Relaxed crystal structures

GeP3 (R-3m), relaxed in r2SCAN:
{"group": "R-3m", "cell": {"a": 7.065, "c": 10.092}, "sites": [["Ge", "6c", 0, 0, 0.2638], ["P", "18h", 0.5077, 0.4923, 0.2808]]}

HfP2 (P4/nmm), relaxed in PBEsol:
{"group": "P4/nmm", "origin": 2, "cell": {"a": 3.498, "c": 7.809}, "sites": [["P", "2a", 0.75, 0.25, 0], ["Hf", "2c", 0.25, 0.25, 0.2658], ["P", "2c", 0.25, 0.25, 0.6121]]}

TaSi2P4 (R3m), relaxed in r2SCAN:
{"group": "R3m", "cell": {"a": 3.526, "c": 38.673}, "sites": [["Ta", "3a", 0, 0, 0], ["P", "3a", 0, 0, 0.3712], ["P", "3a", 0, 0, 0.2955], ["Si", "3a", 0, 0, 0.4294], ["Si", "3a", 0, 0, 0.2373], ["P", "3a", 0, 0, 0.1216], ["P", "3a", 0, 0, 0.8785]]}

SiP (Fm-3m), relaxed in PBEsol:
{"group": "Fm-3m", "cell": {"a": 4.929}, "sites": [["Si", "4a", 0, 0, 0], ["P", "4b", 0.5, 0.5, 0.5]]}

SiP3 (Im-3m), relaxed in PBEsol:
{"group": "Im-3m", "cell": {"a": 4.886}, "sites": [["Si", "2a", 0, 0, 0], ["P", "6b", 0, 0.5, 0.5]]}

Si3P5 (Pm-3m), relaxed in PBEsol:
{"group": "Pm-3m", "cell": {"a": 4.91}, "sites": [["P", "1a", 0, 0, 0], ["Si", "3c", 0, 0.5, 0.5], ["P", "1b", 0.5, 0.5, 0.5], ["P", "3d", 0.5, 0, 0]]}

SiP (Fm-3m), relaxed in r2SCAN:
{"group": "Fm-3m", "cell": {"a": 4.958}, "sites": [["Si", "4a", 0, 0, 0], ["P", "4b", 0.5, 0.5, 0.5]]}
